Relaxed structures: Pm-3m Ni3Ge(110) on P63/mmc Ru(0001)

4 cells of Ni3Ge(110) on 11 of Ru(0001), with [001] along [5-4-10]; the film is strained by +2.7% and −3.7% in the plane and +0.6% along its normal. The learned potential PET-MAD placed the film on the substrate, for up to three pairs of terminations. DFT then relaxed up to 6 Å on each side of the interface, with the rest of the substrate held and the rest of the film rigid, and the same atoms of each slab alone.

The interface (20 Ge, 60 Ni and 66 Ru atoms), relaxed in r2SCAN+rVV10:
146
Lattice="-1.3496 7.0126 0 -9.4471 -2.3375 0 0 0 38.4" pbc="T T F"
Ru -9.446 -0.78 7.381
Ru -6.747 -0.78 7.381
Ru -4.048 -0.78 7.381
Ru -8.097 1.557 7.381
Ru -5.398 1.557 7.381
Ru -2.698 1.557 7.381
Ru -9.446 3.895 7.381
Ru -6.747 3.895 7.381
Ru -4.048 3.895 7.381
Ru -1.349 3.895 7.381
Ru -2.698 6.232 7.381
Ru -8.097 -1.558 9.433
Ru -9.447 0.78 9.433
Ru -6.748 0.779 9.433
Ru -4.049 0.78 9.433
Ru -1.349 0.779 9.433
Ru -8.097 3.117 9.433
Ru -5.398 3.117 9.433
Ru -2.699 3.117 9.433
Ru -6.748 5.455 9.433
Ru -4.049 5.455 9.433
Ru -1.349 5.455 9.433
Ru -9.448 -0.78 11.585
Ru -6.749 -0.78 11.585
Ru -4.049 -0.78 11.585
Ru -8.098 1.557 11.585
Ru -5.399 1.557 11.585
Ru -2.7 1.557 11.585
Ru -9.448 3.895 11.585
Ru -6.749 3.895 11.585
Ru -4.049 3.895 11.585
Ru -1.35 3.895 11.585
Ru -2.7 6.232 11.585
Ru -8.09 -1.555 13.726
Ru -9.451 0.78 13.736
Ru -6.752 0.775 13.721
Ru -4.043 0.77 13.715
Ru -1.342 0.773 13.733
Ru -8.103 3.1 13.734
Ru -5.389 3.108 13.719
Ru -2.688 3.114 13.723
Ru -1.357 5.445 13.743
Ru -6.742 5.462 13.714
Ru -4.045 5.458 13.727
Ru -9.433 -0.774 15.849
Ru -6.718 -0.781 15.848
Ru -5.416 1.533 15.848
Ru -2.695 1.561 15.831
Ru -9.459 3.89 15.835
Ru -6.749 3.896 15.792
Ru -4.032 3.895 15.823
Ru -4.034 -0.79 15.866
Ru -8.108 1.539 15.894
Ru -1.35 3.904 15.904
Ru -2.705 6.237 15.889
Ru -5.483 3.069 17.83
Ru -8.04 -1.584 17.879
Ru -4.033 0.825 17.921
Ru -1.329 0.87 17.927
Ru -8.105 3.115 17.899
Ru -2.775 3.066 17.919
Ru -6.719 5.401 17.899
Ru -9.5 0.776 17.996
Ru -6.743 0.822 17.995
Ru -4.057 5.397 17.958
Ru -1.313 5.498 18.008
Ni -6.531 -0.921 19.885
Ni -4 -0.65 19.902
Ni -4.4 3.502 19.889
Ni -2.943 6.548 19.854
Ni -9.185 2.242 19.974
Ni -6.82 2.665 19.962
Ni -2.13 4.1 20.02
Ni -8.972 -1.429 20.05
Ni -2.86 1.619 20.228
Ge -5.295 1.14 20.767
Ni -7.767 0.663 21.104
Ge -0.709 2.564 21.088
Ge -6.137 4.599 21.132
Ni -8.426 4.17 21.164
Ge -1.267 5.901 21.277
Ni -3.86 5.202 21.493
Ni -1.428 0.502 22.199
Ni -4.475 2.929 22.249
Ni -6.109 -0.744 22.326
Ni -3.818 0.038 22.312
Ni -8.495 -1.334 22.444
Ni -9.244 2.105 22.448
Ni -6.868 2.632 22.409
Ni -2.186 3.817 22.477
Ni -5.885 4.756 23.494
Ge -7.68 0.645 23.63
Ge -8.314 4.192 23.629
Ni -5.378 1.219 23.718
Ge -2.946 1.811 23.662
Ni -0.599 2.409 23.652
Ge -3.597 5.403 23.743
Ni -1.268 5.969 23.654
Ni -4.444 3.303 24.836
Ni -8.517 -1.375 24.919
Ni -6.147 -0.855 24.861
Ni -3.807 -0.222 24.874
Ni -1.44 0.39 24.869
Ni -9.171 2.141 24.897
Ni -6.817 2.768 24.897
Ni -2.085 3.894 24.917
Ni -7.666 0.671 26.142
Ge -5.304 1.256 26.142
Ni -2.942 1.84 26.142
Ge -0.581 2.424 26.142
Ni -8.341 4.178 26.142
Ge -5.979 4.762 26.142
Ni -3.617 5.346 26.142
Ge -1.255 5.931 26.142
Ni -8.508 -1.373 27.389
Ni -6.148 -0.789 27.387
Ni -3.785 -0.205 27.389
Ni -1.424 0.38 27.387
Ni -9.183 2.133 27.389
Ni -6.823 2.718 27.387
Ni -4.46 3.302 27.389
Ni -2.099 3.887 27.387
Ge -7.666 0.671 28.622
Ni -5.305 1.257 28.613
Ge -2.943 1.84 28.622
Ni -0.582 2.425 28.613
Ge -8.341 4.177 28.622
Ni -5.98 4.763 28.613
Ge -3.617 5.346 28.622
Ni -1.256 5.932 28.613
Ni -8.52 -1.374 29.916
Ni -6.142 -0.787 29.915
Ni -3.796 -0.205 29.916
Ni -1.418 0.381 29.915
Ni -9.195 2.132 29.916
Ni -6.817 2.719 29.915
Ni -4.471 3.301 29.916
Ni -2.093 3.888 29.915
Ni -7.668 0.673 31.036
Ni -2.945 1.841 31.036
Ni -8.343 4.179 31.036
Ni -3.62 5.348 31.036
Ge -5.307 1.257 31.054
Ge -0.583 2.425 31.054
Ge -5.982 4.763 31.054
Ge -1.258 5.932 31.054

The strained slab of Pm-3m Ni3Ge(110) alone (20 Ge and 60 Ni atoms), relaxed in r2SCAN+rVV10:
80
Lattice="-1.3496 7.0126 0 -9.4471 -2.3375 0 0 0 24" pbc="T T F"
Ni -8.494 -1.366 6.503
Ni -6.154 -0.801 6.502
Ni -3.77 -0.197 6.503
Ni -1.43 0.368 6.502
Ni -9.169 2.141 6.503
Ni -6.829 2.706 6.502
Ni -4.445 3.309 6.503
Ni -2.105 3.875 6.502
Ge -5.299 1.255 7.515
Ge -0.576 2.423 7.515
Ge -5.974 4.761 7.515
Ge -1.25 5.93 7.515
Ni -7.662 0.669 7.633
Ni -2.938 1.838 7.633
Ni -8.336 4.176 7.633
Ni -3.613 5.344 7.633
Ni -8.508 -1.379 8.887
Ni -6.137 -0.787 8.885
Ni -3.784 -0.21 8.887
Ni -1.414 0.382 8.885
Ni -9.183 2.127 8.887
Ni -6.812 2.72 8.885
Ni -4.459 3.296 8.887
Ni -2.088 3.888 8.885
Ge -7.66 0.669 10.102
Ni -5.298 1.255 10.08
Ge -2.936 1.838 10.102
Ni -0.575 2.423 10.08
Ge -8.334 4.176 10.102
Ni -5.973 4.761 10.08
Ge -3.611 5.345 10.102
Ni -1.249 5.93 10.08
Ni -8.507 -1.375 11.348
Ni -6.14 -0.793 11.346
Ni -3.784 -0.206 11.348
Ni -1.417 0.376 11.346
Ni -9.182 2.132 11.348
Ni -6.815 2.713 11.346
Ni -4.459 3.3 11.348
Ni -2.091 3.882 11.346
Ni -7.66 0.669 12.585
Ge -5.298 1.253 12.585
Ni -2.936 1.838 12.585
Ge -0.574 2.422 12.585
Ni -8.335 4.175 12.585
Ge -5.973 4.76 12.585
Ni -3.611 5.344 12.585
Ge -1.249 5.928 12.585
Ni -8.502 -1.376 13.833
Ni -6.142 -0.791 13.831
Ni -3.779 -0.207 13.833
Ni -1.418 0.378 13.831
Ni -9.177 2.131 13.833
Ni -6.816 2.715 13.831
Ni -4.454 3.299 13.833
Ni -2.093 3.884 13.831
Ge -7.66 0.668 15.066
Ni -5.299 1.254 15.057
Ge -2.936 1.837 15.066
Ni -0.575 2.423 15.057
Ge -8.335 4.175 15.066
Ni -5.973 4.761 15.057
Ge -3.611 5.344 15.066
Ni -1.25 5.929 15.057
Ni -8.514 -1.376 16.36
Ni -6.136 -0.79 16.359
Ni -3.79 -0.207 16.36
Ni -1.412 0.379 16.359
Ni -9.188 2.13 16.36
Ni -6.811 2.717 16.359
Ni -4.465 3.299 16.36
Ni -2.087 3.885 16.359
Ni -7.662 0.67 17.48
Ge -5.301 1.254 17.498
Ni -2.939 1.839 17.48
Ge -0.577 2.423 17.498
Ni -8.337 4.177 17.48
Ge -5.975 4.761 17.498
Ni -3.613 5.346 17.48
Ge -1.252 5.929 17.498

The interface (20 Ge, 60 Ni and 66 Ru atoms), relaxed in r2SCAN+rVV10:
146
Lattice="-1.3496 7.0126 0 -9.4471 -2.3375 0 0 0 38.4" pbc="T T F"
Ru -9.446 -0.78 7.4
Ru -6.747 -0.78 7.4
Ru -4.048 -0.78 7.4
Ru -8.097 1.557 7.4
Ru -5.398 1.557 7.4
Ru -2.698 1.557 7.4
Ru -9.446 3.895 7.4
Ru -6.747 3.895 7.4
Ru -4.048 3.895 7.4
Ru -1.349 3.895 7.4
Ru -2.698 6.232 7.4
Ru -8.097 -1.558 9.453
Ru -9.447 0.78 9.453
Ru -6.748 0.779 9.453
Ru -4.049 0.78 9.453
Ru -1.349 0.779 9.453
Ru -8.097 3.117 9.453
Ru -5.398 3.117 9.453
Ru -2.699 3.117 9.453
Ru -6.748 5.455 9.453
Ru -4.049 5.455 9.453
Ru -1.349 5.455 9.453
Ru -9.448 -0.78 11.604
Ru -6.749 -0.78 11.604
Ru -4.049 -0.78 11.604
Ru -8.098 1.557 11.604
Ru -5.399 1.557 11.604
Ru -2.7 1.557 11.604
Ru -9.448 3.895 11.604
Ru -6.749 3.895 11.604
Ru -4.049 3.895 11.604
Ru -1.35 3.895 11.604
Ru -2.7 6.232 11.604
Ru -8.093 -1.569 13.743
Ru -9.432 0.787 13.745
Ru -6.749 0.787 13.747
Ru -1.359 0.767 13.747
Ru -8.101 3.106 13.736
Ru -5.392 3.106 13.745
Ru -2.683 3.113 13.736
Ru -4.054 5.463 13.747
Ru -1.354 5.459 13.745
Ru -4.058 0.772 13.754
Ru -6.745 5.461 13.752
Ru -9.464 -0.776 15.833
Ru -6.753 3.892 15.843
Ru -4.019 3.904 15.813
Ru -6.757 -0.751 15.863
Ru -4.037 -0.772 15.918
Ru -5.406 1.537 15.908
Ru -8.069 1.57 15.906
Ru -2.716 1.554 15.852
Ru -9.452 3.878 15.88
Ru -1.314 3.911 15.864
Ru -2.713 6.223 15.913
Ru -2.682 3.124 17.848
Ru -8.143 -1.567 17.856
Ru -9.409 0.754 17.934
Ru -1.407 0.781 17.915
Ru -5.349 3.15 17.866
Ru -6.823 5.422 17.892
Ru -8.081 3.187 17.955
Ru -4.073 5.417 17.986
Ru -1.348 5.484 18.017
Ru -6.774 0.764 18.063
Ru -4.005 0.816 18.061
Ni -7.176 -1.436 19.991
Ni -2.561 -0.23 20.026
Ge -0.18 0.289 20.006
Ni -8.205 1.859 19.991
Ni -3.615 3.118 19.991
Ge -1.15 3.699 19.989
Ge -4.871 -0.792 20.072
Ge -5.898 2.416 20.072
Ni -9.598 3.462 21.113
Ni -2.507 5.193 21.106
Ni -8.926 -0.116 21.173
Ni -4.198 1.123 21.243
Ni -1.865 1.773 21.169
Ni -7.229 3.998 21.191
Ni -4.885 4.67 21.22
Ni -6.581 0.524 21.259
Ni -0.368 0.228 22.417
Ni -0.967 3.762 22.42
Ge -7.434 -1.546 22.484
Ni -5.085 -0.944 22.484
Ge -2.702 -0.362 22.488
Ge -8.078 2.01 22.472
Ni -5.694 2.595 22.478
Ge -3.343 3.191 22.493
Ni -8.933 -0.057 23.683
Ni -6.568 0.542 23.722
Ni -4.207 1.111 23.717
Ni -1.841 1.708 23.685
Ni -9.616 3.461 23.672
Ni -7.24 4.031 23.706
Ni -4.893 4.627 23.719
Ni -2.516 5.202 23.671
Ni -7.411 -1.513 24.942
Ni -2.673 -0.342 24.945
Ni -8.106 1.993 24.941
Ni -3.366 3.162 24.946
Ge -5.046 -0.926 24.975
Ge -0.322 0.244 24.956
Ge -5.733 2.575 24.974
Ge -1.008 3.744 24.956
Ni -8.932 -0.052 26.2
Ni -6.57 0.533 26.2
Ni -4.208 1.117 26.2
Ni -1.847 1.701 26.2
Ni -9.607 3.454 26.2
Ni -7.245 4.039 26.2
Ni -4.883 4.623 26.2
Ni -2.521 5.208 26.2
Ge -7.413 -1.513 27.438
Ge -2.689 -0.344 27.438
Ge -8.088 1.994 27.438
Ge -3.364 3.163 27.438
Ni -5.052 -0.928 27.462
Ni -0.328 0.241 27.462
Ni -5.727 2.578 27.462
Ni -1.003 3.747 27.462
Ni -8.937 -0.055 28.658
Ni -6.566 0.537 28.657
Ni -4.213 1.113 28.658
Ni -1.843 1.706 28.657
Ni -9.612 3.451 28.658
Ni -7.241 4.044 28.657
Ni -4.888 4.62 28.658
Ni -2.517 5.212 28.657
Ni -7.414 -1.513 29.909
Ni -2.691 -0.344 29.909
Ni -8.089 1.994 29.909
Ni -3.366 3.162 29.909
Ge -5.051 -0.927 30.027
Ge -0.328 0.242 30.027
Ge -5.726 2.579 30.027
Ge -1.002 3.748 30.027
Ni -8.92 -0.041 31.041
Ni -6.58 0.524 31.04
Ni -4.197 1.128 31.041
Ni -1.857 1.693 31.04
Ni -9.595 3.465 31.041
Ni -7.255 4.031 31.04
Ni -4.871 4.634 31.041
Ni -2.531 5.199 31.04

The strained slab of Pm-3m Ni3Ge(110) alone (20 Ge and 60 Ni atoms), relaxed in r2SCAN+rVV10:
80
Lattice="-1.3496 7.0126 0 -9.4471 -2.3375 0 0 0 24" pbc="T T F"
Ni -7.414 -1.522 6.519
Ge -5.052 -0.938 6.503
Ni -2.69 -0.353 6.519
Ge -0.329 0.231 6.503
Ni -8.089 1.984 6.519
Ge -5.727 2.568 6.503
Ni -3.365 3.153 6.519
Ge -1.003 3.737 6.503
Ni -8.94 -0.062 7.638
Ni -6.562 0.524 7.639
Ni -4.216 1.107 7.638
Ni -1.839 1.693 7.639
Ni -9.615 3.444 7.638
Ni -7.237 4.03 7.639
Ni -4.891 4.613 7.638
Ni -2.513 5.199 7.639
Ge -7.411 -1.523 8.931
Ni -5.049 -0.937 8.945
Ge -2.687 -0.354 8.931
Ni -0.326 0.231 8.945
Ge -8.085 1.984 8.931
Ni -5.724 2.569 8.945
Ge -3.362 3.152 8.931
Ni -1 3.738 8.945
Ni -8.931 -0.061 10.164
Ni -6.568 0.522 10.164
Ni -4.207 1.107 10.164
Ni -1.844 1.691 10.164
Ni -9.605 3.445 10.164
Ni -7.242 4.029 10.164
Ni -4.882 4.614 10.164
Ni -2.519 5.197 10.164
Ni -7.411 -1.523 11.407
Ge -5.049 -0.939 11.43
Ni -2.688 -0.354 11.407
Ge -0.325 0.23 11.43
Ni -8.086 1.984 11.407
Ge -5.724 2.567 11.43
Ni -3.362 3.152 11.407
Ge -1 3.736 11.43
Ni -8.93 -0.062 12.656
Ni -6.568 0.522 12.656
Ni -4.206 1.106 12.656
Ni -1.845 1.691 12.656
Ni -9.605 3.444 12.656
Ni -7.243 4.028 12.656
Ni -4.881 4.613 12.656
Ni -2.519 5.197 12.656
Ge -7.411 -1.523 13.894
Ni -5.05 -0.939 13.918
Ge -2.687 -0.354 13.894
Ni -0.326 0.23 13.918
Ge -8.086 1.983 13.894
Ni -5.724 2.568 13.918
Ge -3.362 3.152 13.894
Ni -1.001 3.737 13.918
Ni -8.935 -0.066 15.113
Ni -6.564 0.527 15.113
Ni -4.211 1.103 15.113
Ni -1.841 1.695 15.113
Ni -9.61 3.441 15.113
Ni -7.239 4.033 15.113
Ni -4.886 4.609 15.113
Ni -2.515 5.202 15.113
Ni -7.412 -1.523 16.365
Ni -2.689 -0.354 16.365
Ni -8.087 1.983 16.365
Ni -3.364 3.152 16.365
Ge -5.049 -0.937 16.483
Ge -0.325 0.231 16.483
Ge -5.724 2.569 16.483
Ge -1 3.738 16.483
Ni -8.918 -0.051 17.497
Ni -6.578 0.514 17.496
Ni -4.194 1.117 17.497
Ni -1.855 1.683 17.496
Ni -9.593 3.455 17.497
Ni -7.253 4.02 17.496
Ni -4.869 4.624 17.497
Ni -2.529 5.189 17.496
